Relaxed structures: Im-3m Li(110) on Im-3m W(111)

8 cells of Li(110) on 4 of W(111), with [3-31] along [1-21]; the film is strained by +3.4% and −2.1% in the plane and −0.5% along its normal. The learned potential PET-MAD placed the film on the substrate, for up to three pairs of terminations. DFT then relaxed up to 6 Å on each side of the interface, with the rest of the substrate held and the rest of the film rigid, and the same atoms of each slab alone.

The interface (Li40W52), relaxed in r2SCAN+rVV10:
92
Lattice="0 7.7376 0 -8.9346 0 0 0 0 34.56" pbc="T T F"
W -6.696 3.865 6.585
W -2.229 3.865 6.585
W -8.93 7.734 6.585
W -4.463 7.734 6.585
W -6.694 1.286 7.315
W -2.227 1.286 7.315
W -8.928 5.154 7.315
W -4.461 5.154 7.315
W -8.93 2.573 8.102
W -4.463 2.573 8.102
W -6.697 6.442 8.102
W -2.229 6.442 8.102
W -6.697 3.867 9.072
W -2.23 3.867 9.072
W -8.931 7.735 9.072
W -4.463 7.735 9.072
W -6.698 1.288 9.988
W -2.231 1.288 9.988
W -8.932 5.157 9.988
W -4.464 5.157 9.988
W -8.933 2.579 10.898
W -4.465 2.579 10.898
W -6.699 6.447 10.898
W -2.232 6.447 10.898
W -4.467 0 11.821
W 0 0 11.821
W -6.701 3.869 11.821
W -2.234 3.869 11.821
W -6.699 1.288 12.737
W -2.234 1.287 12.737
W -4.467 5.157 12.736
W 0.001 5.156 12.736
W -4.467 2.578 13.639
W 0 2.58 13.635
W -6.7 6.448 13.64
W -2.235 6.448 13.638
W -4.468 0.004 14.575
W 0 0.004 14.561
W -6.699 3.874 14.566
W -2.234 3.873 14.564
W -6.702 1.29 15.463
W -2.234 1.29 15.462
W -4.466 5.157 15.46
W -0.001 5.161 15.46
W -8.932 2.586 16.355
W -4.467 2.577 16.373
W -6.697 6.452 16.375
W -2.239 6.451 16.366
W -8.932 0.001 17.119
W -6.695 3.872 17.131
W -2.23 3.866 17.128
W -4.466 7.733 17.147
Li -6.742 1.323 18.239
Li -2.2 1.292 18.235
Li -4.451 5.112 18.218
Li -8.908 5.201 18.235
Li -0.065 2.722 19.044
Li -4.467 2.526 19.132
Li -6.622 6.408 19.15
Li -2.23 6.401 19.103
Li -8.656 0.112 20.195
Li -6.571 3.935 20.518
Li -2.51 3.684 20.569
Li -5.729 0.898 21.036
Li -2.449 0.712 21.058
Li -0.427 5.411 21.139
Li -4.324 6.054 21.053
Li -8.763 2.443 21.547
Li -3.802 0.739 23.478
Li -7.153 1.706 23.478
Li -1.569 2.674 23.478
Li -4.919 3.641 23.478
Li -8.27 4.608 23.478
Li -2.685 5.575 23.478
Li -6.036 6.542 23.478
Li -0.452 7.51 23.478
Li -2.131 0.246 25.885
Li -5.482 1.213 25.885
Li -8.832 2.18 25.885
Li -3.248 3.147 25.885
Li -6.599 4.115 25.885
Li -1.014 5.082 25.885
Li -4.365 6.049 25.885
Li -7.715 7.016 25.885
Li -3.809 0.74 28.239
Li -7.159 1.707 28.239
Li -1.575 2.675 28.239
Li -4.926 3.642 28.239
Li -8.276 4.609 28.239
Li -2.692 5.576 28.239
Li -6.043 6.543 28.239
Li -0.458 7.511 28.239

The strained slab of Im-3m Li(110) alone (Li40), relaxed in r2SCAN+rVV10:
40
Lattice="0 7.7376 0 -8.9346 0 0 0 0 23.04" pbc="T T F"
Li -3.818 0.765 6.762
Li -7.168 1.733 6.762
Li -1.584 2.7 6.762
Li -4.935 3.667 6.762
Li -8.285 4.634 6.762
Li -2.701 5.602 6.762
Li -6.051 6.569 6.762
Li -0.467 7.536 6.762
Li -2.139 0.274 9.114
Li -5.489 1.241 9.114
Li -8.84 2.208 9.114
Li -3.256 3.175 9.114
Li -6.606 4.143 9.114
Li -1.022 5.11 9.114
Li -4.372 6.077 9.114
Li -7.723 7.044 9.114
Li -3.811 0.764 11.517
Li -7.161 1.731 11.517
Li -1.577 2.698 11.517
Li -4.928 3.665 11.517
Li -8.278 4.633 11.517
Li -2.694 5.6 11.517
Li -6.044 6.567 11.517
Li -0.46 7.534 11.517
Li -2.14 0.27 13.924
Li -5.49 1.238 13.924
Li -8.841 2.205 13.924
Li -3.257 3.172 13.924
Li -6.607 4.139 13.924
Li -1.023 5.106 13.924
Li -4.374 6.074 13.924
Li -7.724 7.041 13.924
Li -3.818 0.765 16.278
Li -7.168 1.732 16.278
Li -1.584 2.699 16.278
Li -4.934 3.666 16.278
Li -8.285 4.634 16.278
Li -2.701 5.601 16.278
Li -6.051 6.568 16.278
Li -0.467 7.535 16.278
